Relaxed surfaces of Y2AsSe (R-3m)

Miller indices refer to the conventional cell with roughly a = 4.1 Å, c = 20.1 Å. A slab's termination, or an adsorbate's site, needn't be the most stable one. Unless it was free, the lattice is the bulk crystal's, which may come from another functional.

A (10-14) slab (5 As, 5 Se and 10 Y atoms), relaxed in r2SCAN:
20
Lattice="4.0939 0 0 0 8.2108 0 0 0 26.9946" pbc="T T F"
Se 2.047 2.073 7.593
As 2.047 6.148 7.562
Y 0 4.195 7.852
Y 0 8.138 7.856
Y 2.047 6.232 10.527
Y 2.047 1.976 10.616
Se 0 4.107 10.639
As 0 8.209 10.614
Y 0 0.057 13.436
As 2.047 2.041 13.497
Se 2.047 6.147 13.497
Y 0 4.026 13.559
Y 2.047 2.106 16.379
As 0 4.084 16.381
Se 0 8.186 16.356
Y 2.047 6.062 16.468
Y 0 4.156 19.139
Y 0 8.098 19.142
Se 2.047 2.009 19.401
As 2.047 6.145 19.433

A (10-17) slab (14 As, 14 Se and 28 Y atoms), relaxed in r2SCAN:
56
Lattice="4.0939 0 0 0 21.308 0 0 0 30.9388" pbc="T T F"
Se 0 6.147 7.686
Y 2.047 4.359 8.331
Y 0 14.946 8.428
As 0 2.294 8.707
As 2.047 13.019 8.699
Y 2.047 0.517 9.468
Y 0 11.199 9.476
Se 2.047 9.168 9.832
Se 0 19.757 9.801
Y 0 7.103 10.33
Y 2.047 17.736 10.457
As 2.047 5.158 11.012
As 0 15.819 11.042
Y 0 3.212 11.502
Y 2.047 13.908 11.522
Se 2.047 1.212 12.174
Se 0 11.881 12.178
Y 2.047 9.828 12.735
Y 0 20.472 12.73
As 0 7.895 13.167
As 2.047 18.54 13.192
Y 2.047 5.996 13.719
Y 0 16.628 13.729
Se 0 3.959 14.346
Se 2.047 14.605 14.384
Y 2.047 1.925 15.006
Y 0 12.578 15.012
As 0 0 15.469
As 2.047 10.654 15.469
Y 0 8.73 15.926
Y 2.047 19.383 15.933
Se 2.047 6.702 16.555
Se 0 17.349 16.592
Y 0 4.68 17.21
Y 2.047 15.312 17.219
As 2.047 2.768 17.747
As 0 13.413 17.772
Y 0 0.836 18.208
Y 2.047 11.48 18.204
Se 0 9.427 18.76
Se 2.047 20.096 18.765
Y 2.047 7.4 19.417
Y 0 18.096 19.437
As 0 5.489 19.897
As 2.047 16.149 19.927
Y 2.047 3.572 20.482
Y 0 14.205 20.608
Se 0 1.551 21.137
Se 2.047 12.14 21.106
Y 0 10.109 21.463
Y 2.047 20.791 21.471
As 2.047 8.289 22.24
As 0 19.014 22.231
Y 0 6.362 22.51
Y 2.047 16.949 22.608
Se 0 15.161 23.253
